Relaxed structures from a DFT study of BNB adsorbed on Ir(111)

They can include metastable forms and reference structures, such as a clean host or a free molecule. Learned potentials proposed many of the starting structures, and made any amorphous part.

A slab (B2Ir96N), relaxed in rev-vdW-DF2 with the first 64 atoms held:
99
Lattice="10.9144 0 0 -5.4572 9.4522 0 0 0 27.5" pbc="T T F"
Ir 1.364 0.788 6
Ir 4.093 0.788 6
Ir 6.822 0.788 6
Ir 9.55 0.788 6
Ir 0 3.151 6
Ir 2.729 3.151 6
Ir 5.457 3.151 6
Ir 8.186 3.151 6
Ir -1.364 5.514 6
Ir 1.364 5.514 6
Ir 4.093 5.514 6
Ir 6.822 5.514 6
Ir -2.729 7.877 6
Ir 0 7.877 6
Ir 2.729 7.877 6
Ir 5.457 7.877 6
Ir 0 0 8.228
Ir 2.729 0 8.228
Ir 5.457 0 8.228
Ir 8.186 0 8.228
Ir -1.364 2.363 8.228
Ir 1.364 2.363 8.228
Ir 4.093 2.363 8.228
Ir 6.822 2.363 8.228
Ir -2.729 4.726 8.228
Ir 0 4.726 8.228
Ir 2.729 4.726 8.228
Ir 5.457 4.726 8.228
Ir -4.093 7.089 8.228
Ir -1.364 7.089 8.228
Ir 1.364 7.089 8.228
Ir 4.093 7.089 8.228
Ir 0 1.575 10.456
Ir 2.729 1.575 10.456
Ir 5.457 1.575 10.456
Ir 8.186 1.575 10.456
Ir -1.364 3.938 10.456
Ir 1.364 3.938 10.456
Ir 4.093 3.938 10.456
Ir 6.822 3.938 10.456
Ir -2.729 6.301 10.456
Ir 0 6.301 10.456
Ir 2.729 6.301 10.456
Ir 5.457 6.301 10.456
Ir -4.093 8.665 10.456
Ir -1.364 8.665 10.456
Ir 1.364 8.665 10.456
Ir 4.093 8.665 10.456
Ir 1.364 0.788 12.684
Ir 4.093 0.788 12.684
Ir 6.822 0.788 12.684
Ir 9.55 0.788 12.684
Ir 0 3.151 12.684
Ir 2.729 3.151 12.684
Ir 5.457 3.151 12.684
Ir 8.186 3.151 12.684
Ir -1.364 5.514 12.684
Ir 1.364 5.514 12.684
Ir 4.093 5.514 12.684
Ir 6.822 5.514 12.684
Ir -2.729 7.877 12.684
Ir 0 7.877 12.684
Ir 2.729 7.877 12.684
Ir 5.457 7.877 12.684
Ir 0.01 0.017 14.914
Ir 2.735 0.006 14.898
Ir 5.465 0.018 14.919
Ir -1.352 2.367 14.896
Ir 1.36 2.36 14.906
Ir 4.101 2.362 14.909
Ir 6.814 2.371 14.897
Ir 0.011 4.715 14.886
Ir 2.73 4.712 14.908
Ir 5.451 4.72 14.88
Ir 8.188 4.707 14.927
Ir -4.088 7.093 14.902
Ir -1.361 7.093 14.898
Ir 1.363 7.088 14.893
Ir 4.098 7.087 14.893
Ir 2.737 9.448 14.896
Ir 8.204 1.469 17.034
Ir 2.742 1.565 17.095
Ir 1.397 3.945 17.083
Ir -1.343 4.005 17.139
Ir 4.079 3.95 17.082
Ir 6.811 4.008 17.137
Ir -2.714 6.321 17.082
Ir 0.009 6.295 17.08
Ir 2.736 6.296 17.081
Ir 5.471 6.295 17.083
Ir 1.372 8.611 17.074
Ir 4.117 8.607 17.072
Ir -4.079 8.67 17.088
Ir -1.352 8.669 17.086
Ir 0.032 1.565 17.23
Ir 5.456 1.569 17.223
B 6.965 2.411 18.537
B 9.451 2.4 18.543
N 8.206 2.09 19.147

A slab (B2Ir96N), relaxed in rev-vdW-DF2 with the first 64 atoms held:
99
Lattice="10.9144 0 0 -5.4572 9.4522 0 0 0 27.5" pbc="T T F"
Ir 1.364 0.788 6
Ir 4.093 0.788 6
Ir 6.822 0.788 6
Ir 9.55 0.788 6
Ir 0 3.151 6
Ir 2.729 3.151 6
Ir 5.457 3.151 6
Ir 8.186 3.151 6
Ir -1.364 5.514 6
Ir 1.364 5.514 6
Ir 4.093 5.514 6
Ir 6.822 5.514 6
Ir -2.729 7.877 6
Ir 0 7.877 6
Ir 2.729 7.877 6
Ir 5.457 7.877 6
Ir 0 0 8.228
Ir 2.729 0 8.228
Ir 5.457 0 8.228
Ir 8.186 0 8.228
Ir -1.364 2.363 8.228
Ir 1.364 2.363 8.228
Ir 4.093 2.363 8.228
Ir 6.822 2.363 8.228
Ir -2.729 4.726 8.228
Ir 0 4.726 8.228
Ir 2.729 4.726 8.228
Ir 5.457 4.726 8.228
Ir -4.093 7.089 8.228
Ir -1.364 7.089 8.228
Ir 1.364 7.089 8.228
Ir 4.093 7.089 8.228
Ir 0 1.575 10.456
Ir 2.729 1.575 10.456
Ir 5.457 1.575 10.456
Ir 8.186 1.575 10.456
Ir -1.364 3.938 10.456
Ir 1.364 3.938 10.456
Ir 4.093 3.938 10.456
Ir 6.822 3.938 10.456
Ir -2.729 6.301 10.456
Ir 0 6.301 10.456
Ir 2.729 6.301 10.456
Ir 5.457 6.301 10.456
Ir -4.093 8.665 10.456
Ir -1.364 8.665 10.456
Ir 1.364 8.665 10.456
Ir 4.093 8.665 10.456
Ir 1.364 0.788 12.684
Ir 4.093 0.788 12.684
Ir 6.822 0.788 12.684
Ir 9.55 0.788 12.684
Ir 0 3.151 12.684
Ir 2.729 3.151 12.684
Ir 5.457 3.151 12.684
Ir 8.186 3.151 12.684
Ir -1.364 5.514 12.684
Ir 1.364 5.514 12.684
Ir 4.093 5.514 12.684
Ir 6.822 5.514 12.684
Ir -2.729 7.877 12.684
Ir 0 7.877 12.684
Ir 2.729 7.877 12.684
Ir 5.457 7.877 12.684
Ir 2.735 0 14.903
Ir 8.181 0.002 14.923
Ir -1.36 2.371 14.882
Ir 1.365 2.368 14.899
Ir 4.088 2.373 14.899
Ir 6.833 2.363 14.902
Ir -2.716 4.717 14.883
Ir 0.011 4.729 14.906
Ir 2.739 4.728 14.905
Ir 5.461 4.707 14.921
Ir -1.354 7.082 14.899
Ir 1.373 7.094 14.905
Ir 4.093 7.085 14.907
Ir 6.822 7.08 14.898
Ir 0.012 9.44 14.899
Ir 5.455 9.451 14.898
Ir 5.368 1.514 17.054
Ir 8.262 1.544 17.146
Ir 0.002 1.579 17.083
Ir 2.685 1.565 17.075
Ir -1.357 3.931 17.073
Ir 1.38 3.933 17.083
Ir 6.843 3.991 17.146
Ir -2.714 6.279 17.078
Ir 0.011 6.301 17.085
Ir 2.738 6.295 17.091
Ir 5.464 6.321 17.088
Ir -1.38 8.621 17.077
Ir 4.131 8.64 17.091
Ir -4.079 8.653 17.079
Ir 4.107 3.942 17.235
Ir 1.389 8.658 17.227
B 6.828 0.953 18.576
B 5.576 3.064 18.581
N 5.898 1.826 19.185
